Relaxed structures: P6/mmm SrPd5(10-10) on I41/a BaMoO4(101)

3 cells of SrPd5(10-10) on 2 of BaMoO4(101), with [1-210] along [010]; the film is strained by +4.8% and +3.7% in the plane and −3.5% along its normal. The learned potential PET-MAD placed the film on the substrate, for up to three pairs of terminations. DFT then relaxed up to 6 Å on each side of the interface, with the rest of the substrate held and the rest of the film rigid, and the same atoms of each slab alone.

The interface (16 Ba, 16 Mo, 64 O, 45 Pd and 9 Sr atoms), relaxed in r2SCAN+rVV10:
150
Lattice="5.5882 0 0 0 13.807 0 0 0 46.08" pbc="T T F"
O 1.74 6.778 6.77
O 4.534 13.681 6.77
Ba 2.875 1.938 6.894
Ba 0.081 8.841 6.894
O 3.39 4.451 7.069
O 0.596 11.354 7.069
O 0.619 3.23 7.64
O 3.413 10.133 7.64
Mo 2.848 5.932 7.843
Mo 0.053 12.836 7.843
O 1.462 0.104 8.104
O 4.256 7.007 8.104
O 4.243 1.824 9.092
O 1.449 8.728 9.092
Mo 0 2.98 9.26
Mo 2.795 9.883 9.26
O 2.1 5.572 9.421
O 4.894 12.476 9.421
O 4.93 4.432 10.036
O 2.136 11.335 10.036
O 1.326 2.365 10.268
O 4.12 9.268 10.268
Ba 2.799 0.085 10.534
Ba 0.005 6.988 10.534
Ba 2.794 4.136 11.805
Ba 0 11.039 11.805
O 4.29 1.877 12.049
O 1.496 8.78 12.049
O 3.486 6.719 12.297
O 0.692 13.623 12.297
O 0.692 5.648 12.771
O 3.486 12.552 12.771
Mo 0 1.249 13.083
Mo 2.794 8.153 13.083
O 1.299 2.437 13.314
O 4.093 9.34 13.314
O 4.29 4.079 14.129
O 1.496 10.982 14.129
Mo 0 5.266 14.36
Mo 2.794 12.17 14.36
O 4.896 0.867 14.672
O 2.102 7.771 14.672
O 4.896 6.7 15.146
O 2.102 13.603 15.146
O 1.299 4.639 15.395
O 4.093 11.542 15.395
Ba 2.794 2.38 15.638
Ba 0 9.284 15.638
Ba 2.794 6.397 16.916
Ba 0 13.301 16.916
O 4.29 4.138 17.159
O 1.496 11.042 17.159
O 0.692 2.078 17.407
O 3.486 8.981 17.407
O 3.486 1.007 17.881
O 0.692 7.91 17.881
Mo 0 3.511 18.193
Mo 2.794 10.414 18.193
O 1.299 4.699 18.424
O 4.093 11.602 18.424
O 4.29 6.34 19.239
O 1.496 13.244 19.239
Mo 2.794 0.625 19.471
Mo 0 7.528 19.471
O 4.896 3.129 19.782
O 2.102 10.032 19.782
O 2.102 2.058 20.256
O 4.896 8.961 20.256
O 1.299 6.901 20.505
O 4.093 13.804 20.505
Ba 2.794 4.642 20.748
Ba 0 11.545 20.748
Ba 5.579 1.781 21.958
Ba 2.866 8.667 22.09
O 4.194 6.303 22.424
O 0.747 4.337 22.557
O 1.214 13.151 22.637
O 3.462 11.301 22.651
O 0.681 10.043 22.937
O 3.616 3.16 23.159
O 3.892 0.242 23.357
Mo 0.026 5.757 23.359
Mo 2.743 12.713 23.44
O 1.302 6.989 23.458
O 1.276 1.797 24.247
O 4.383 8.511 24.485
Mo 2.728 2.731 24.632
Mo 0.153 9.651 24.59
O 5.123 5.461 25.023
O 2.449 12.56 25.191
O 5.16 11.143 25.348
O 2.261 4.216 25.463
O 1.585 9.06 25.474
Ba 5.523 13.709 25.469
Ba 2.813 6.731 25.687
O 3.633 1.835 25.897
Pd 5.49 6.489 27.426
Pd 5.371 11.252 27.532
Pd 0.048 2.031 27.602
Sr 2.54 9.632 27.719
Sr 2.781 13.683 27.828
Sr 2.975 3.868 27.865
Pd 5.347 8.877 28.978
Pd 5.563 13.529 29.02
Pd 0.153 4.322 29.104
Pd 4.133 6.556 29.736
Pd 1.373 6.7 29.678
Pd 1.263 11.248 29.836
Pd 1.409 1.981 29.851
Pd 4.241 2.004 29.92
Pd 4.128 11.279 29.861
Pd 2.817 8.924 30.598
Pd 2.647 4.345 30.695
Pd 2.742 13.517 30.711
Pd 2.73 6.649 32.027
Sr 5.563 8.882 32.018
Pd 2.749 2.033 32.088
Sr 5.491 4.398 32.071
Pd 2.713 11.199 32.07
Sr 5.534 13.523 32.081
Pd 2.732 4.325 33.528
Pd 2.732 8.928 33.528
Pd 2.732 13.53 33.528
Pd 1.339 2.022 34.295
Pd 4.131 2.025 34.29
Pd 1.339 6.624 34.295
Pd 4.131 6.627 34.29
Pd 1.339 11.226 34.295
Pd 4.131 11.229 34.29
Pd 5.523 4.324 35.065
Pd 5.523 8.927 35.065
Pd 5.523 13.529 35.065
Pd 5.528 2.023 36.537
Sr 2.731 4.329 36.459
Pd 5.528 6.626 36.537
Sr 2.731 8.932 36.459
Pd 5.528 11.228 36.537
Sr 2.731 13.534 36.459
Pd 5.531 4.323 38.195
Pd 5.531 8.926 38.195
Pd 5.531 13.528 38.195
Pd 1.369 2.02 38.759
Pd 4.093 2.021 38.757
Pd 1.369 6.622 38.759
Pd 4.093 6.623 38.757
Pd 1.369 11.225 38.759
Pd 4.093 11.226 38.757
Pd 2.729 4.32 39.253
Pd 2.729 8.922 39.253
Pd 2.729 13.524 39.253

The strained slab of P6/mmm SrPd5(10-10) alone (45 Pd and 9 Sr atoms), relaxed in r2SCAN+rVV10:
54
Lattice="5.5882 0 0 0 13.807 0 0 0 25.6" pbc="T T F"
Pd 5.542 2.038 6.955
Pd 5.542 6.641 6.955
Pd 5.542 11.243 6.955
Sr 2.749 4.341 7.191
Sr 2.749 8.944 7.191
Sr 2.749 13.546 7.191
Pd 5.543 4.34 8.421
Pd 5.543 8.942 8.421
Pd 5.543 13.544 8.421
Pd 1.35 2.038 9.205
Pd 4.151 2.039 9.207
Pd 1.35 6.641 9.205
Pd 4.151 6.641 9.207
Pd 1.35 11.243 9.205
Pd 4.151 11.243 9.207
Pd 2.748 4.339 10.062
Pd 2.748 8.942 10.062
Pd 2.748 13.544 10.062
Sr 5.543 4.342 11.448
Sr 5.543 8.944 11.448
Sr 5.543 13.547 11.448
Pd 2.749 2.038 11.45
Pd 2.749 6.641 11.45
Pd 2.749 11.243 11.45
Pd 2.748 4.339 12.919
Pd 2.748 8.942 12.919
Pd 2.748 13.544 12.919
Pd 1.355 2.035 13.687
Pd 4.147 2.038 13.681
Pd 1.355 6.638 13.687
Pd 4.147 6.641 13.681
Pd 1.355 11.24 13.687
Pd 4.147 11.243 13.681
Pd 5.54 4.338 14.457
Pd 5.54 8.941 14.457
Pd 5.54 13.543 14.457
Pd 5.544 2.037 15.928
Sr 2.747 4.343 15.851
Pd 5.544 6.64 15.928
Sr 2.747 8.946 15.851
Pd 5.544 11.242 15.928
Sr 2.747 13.548 15.851
Pd 5.547 4.337 17.586
Pd 5.547 8.94 17.586
Pd 5.547 13.542 17.586
Pd 4.109 2.035 18.148
Pd 4.109 6.637 18.148
Pd 4.109 11.24 18.148
Pd 1.385 2.034 18.151
Pd 1.385 6.636 18.151
Pd 1.385 11.238 18.151
Pd 2.746 4.334 18.645
Pd 2.746 8.936 18.645
Pd 2.746 13.538 18.645

The interface (16 Ba, 16 Mo, 64 O, 45 Pd and 9 Sr atoms), relaxed in r2SCAN+rVV10:
150
Lattice="5.5882 0 0 0 13.807 0 0 0 46.08" pbc="T T F"
O 1.74 6.778 6.654
O 4.534 13.681 6.654
Ba 2.875 1.938 6.778
Ba 0.081 8.841 6.778
O 3.39 4.451 6.953
O 0.596 11.354 6.953
O 0.619 3.23 7.524
O 3.413 10.133 7.524
Mo 2.848 5.932 7.727
Mo 0.053 12.836 7.727
O 1.462 0.104 7.989
O 4.256 7.007 7.989
O 4.243 1.824 8.976
O 1.449 8.728 8.976
Mo 0 2.98 9.144
Mo 2.795 9.883 9.144
O 2.1 5.572 9.305
O 4.894 12.476 9.305
O 4.93 4.432 9.92
O 2.136 11.335 9.92
O 1.326 2.365 10.152
O 4.12 9.268 10.152
Ba 2.799 0.085 10.418
Ba 0.005 6.988 10.418
Ba 2.794 4.136 11.69
Ba 0 11.039 11.69
O 4.29 1.877 11.933
O 1.496 8.78 11.933
O 3.486 6.719 12.181
O 0.692 13.623 12.181
O 0.692 5.648 12.655
O 3.486 12.552 12.655
Mo 0 1.249 12.967
Mo 2.794 8.153 12.967
O 1.299 2.437 13.198
O 4.093 9.34 13.198
O 4.29 4.079 14.014
O 1.496 10.982 14.014
Mo 0 5.266 14.245
Mo 2.794 12.17 14.245
O 4.896 0.867 14.556
O 2.102 7.771 14.556
O 4.896 6.7 15.03
O 2.102 13.603 15.03
O 1.299 4.639 15.279
O 4.093 11.542 15.279
Ba 2.794 2.38 15.522
Ba 0 9.284 15.522
Ba 2.794 6.397 16.8
Ba 0 13.301 16.8
O 4.29 4.138 17.043
O 1.496 11.042 17.043
O 0.692 2.078 17.291
O 3.486 8.981 17.291
O 3.486 1.007 17.765
O 0.692 7.91 17.765
Mo 0 3.511 18.077
Mo 2.794 10.414 18.077
O 1.299 4.699 18.308
O 4.093 11.602 18.308
O 4.29 6.34 19.124
O 1.496 13.244 19.124
Mo 2.794 0.625 19.355
Mo 0 7.528 19.355
O 4.896 3.129 19.666
O 2.102 10.032 19.666
O 2.102 2.058 20.141
O 4.896 8.961 20.141
O 1.299 6.901 20.389
O 4.093 13.804 20.389
Ba 2.794 4.642 20.632
Ba 0 11.545 20.632
Ba 0.021 1.808 21.885
Ba 2.769 8.664 21.928
O 4.196 6.391 22.188
O 1.405 13.261 22.229
O 3.497 11.243 22.34
O 0.7 4.38 22.393
O 3.595 3.286 22.976
O 0.688 10.034 23.109
Mo 2.825 12.683 23.138
Mo 5.535 5.781 23.192
O 4.104 0.101 23.291
O 1.195 7.03 23.402
O 1.502 1.739 24.172
O 4.042 8.699 24.355
Mo 2.826 2.872 24.525
Mo 5.487 9.682 24.652
O 4.908 5.45 24.791
O 2.298 12.325 24.759
O 2.123 4.282 25.266
O 5.019 11.22 25.425
Ba 0.122 13.727 25.374
Ba 2.64 6.78 25.632
O 3.975 2.088 25.655
O 0.942 8.838 25.82
Pd 4.338 11.361 27.461
Pd 4.961 2.151 27.575
Pd 4.95 6.707 27.8
Pd 0.772 9.035 28.065
Pd 0.668 4.431 28.201
Pd 3.499 4.404 28.289
Pd 3.559 8.957 28.339
Pd 3.314 13.708 28.261
Pd 0.422 13.52 28.418
Pd 1.856 2.104 28.841
Pd 2.077 6.697 28.906
Pd 2.076 11.325 28.918
Pd 1.931 8.998 30.44
Sr 4.835 11.216 30.434
Sr 4.689 2.114 30.475
Pd 1.984 4.398 30.464
Pd 1.981 13.625 30.5
Sr 4.817 6.662 30.556
Pd 1.915 2.107 31.928
Pd 2.009 6.704 31.929
Pd 2.019 11.295 31.909
Pd 0.577 4.396 32.703
Pd 3.369 4.399 32.697
Pd 0.577 8.998 32.703
Pd 3.369 9.001 32.697
Pd 0.577 13.6 32.703
Pd 3.369 13.604 32.697
Pd 4.762 2.098 33.462
Pd 4.762 6.7 33.462
Pd 4.762 11.303 33.462
Sr 1.969 2.109 34.934
Pd 4.765 4.399 34.939
Sr 1.969 6.711 34.934
Pd 4.765 9.002 34.939
Sr 1.969 11.314 34.934
Pd 4.765 13.604 34.939
Pd 4.761 2.098 36.365
Pd 4.761 6.7 36.365
Pd 4.761 11.302 36.365
Pd 0.569 4.401 37.191
Pd 3.374 4.399 37.191
Pd 0.569 9.003 37.191
Pd 3.374 9.001 37.191
Pd 0.569 13.605 37.191
Pd 3.374 13.604 37.191
Pd 1.975 2.098 37.949
Pd 1.975 6.701 37.949
Pd 1.975 11.303 37.949
Sr 4.769 2.102 39.247
Sr 4.769 6.704 39.247
Sr 4.769 11.307 39.247
Pd 1.969 4.401 39.428
Pd 1.969 9.003 39.428
Pd 1.969 13.605 39.428

The strained slab of P6/mmm SrPd5(10-10) alone (45 Pd and 9 Sr atoms), relaxed in r2SCAN+rVV10:
54
Lattice="5.5882 0 0 0 13.807 0 0 0 25.6" pbc="T T F"
Pd 4.779 2.075 6.966
Pd 4.779 6.677 6.966
Pd 4.779 11.28 6.966
Pd 0.55 4.376 7.492
Pd 3.42 4.376 7.492
Pd 0.55 8.978 7.492
Pd 3.42 8.978 7.492
Pd 0.55 13.581 7.492
Pd 3.42 13.581 7.492
Pd 1.986 2.075 8.005
Pd 1.986 6.677 8.005
Pd 1.986 11.279 8.005
Sr 4.781 2.082 9.737
Pd 1.986 4.377 9.682
Sr 4.781 6.684 9.737
Pd 1.986 8.979 9.682
Sr 4.781 11.286 9.737
Pd 1.986 13.582 9.682
Pd 1.987 2.076 11.136
Pd 1.987 6.678 11.136
Pd 1.987 11.281 11.136
Pd 0.593 4.376 11.919
Pd 3.385 4.38 11.914
Pd 0.593 8.979 11.919
Pd 3.385 8.982 11.914
Pd 0.593 13.581 11.919
Pd 3.385 13.584 11.914
Pd 4.778 2.079 12.678
Pd 4.778 6.681 12.678
Pd 4.778 11.283 12.678
Sr 1.985 2.09 14.151
Pd 4.781 4.38 14.155
Sr 1.985 6.692 14.151
Pd 4.781 8.982 14.155
Sr 1.985 11.294 14.151
Pd 4.781 13.585 14.155
Pd 4.778 2.078 15.581
Pd 4.778 6.681 15.581
Pd 4.778 11.283 15.581
Pd 0.586 4.381 16.407
Pd 3.39 4.38 16.408
Pd 0.586 8.984 16.407
Pd 3.39 8.982 16.408
Pd 0.586 13.586 16.407
Pd 3.39 13.584 16.408
Pd 1.991 2.079 17.166
Pd 1.991 6.681 17.166
Pd 1.991 11.284 17.166
Sr 4.786 2.083 18.463
Sr 4.786 6.685 18.463
Sr 4.786 11.287 18.463
Pd 1.986 4.381 18.645
Pd 1.986 8.984 18.645
Pd 1.986 13.586 18.645
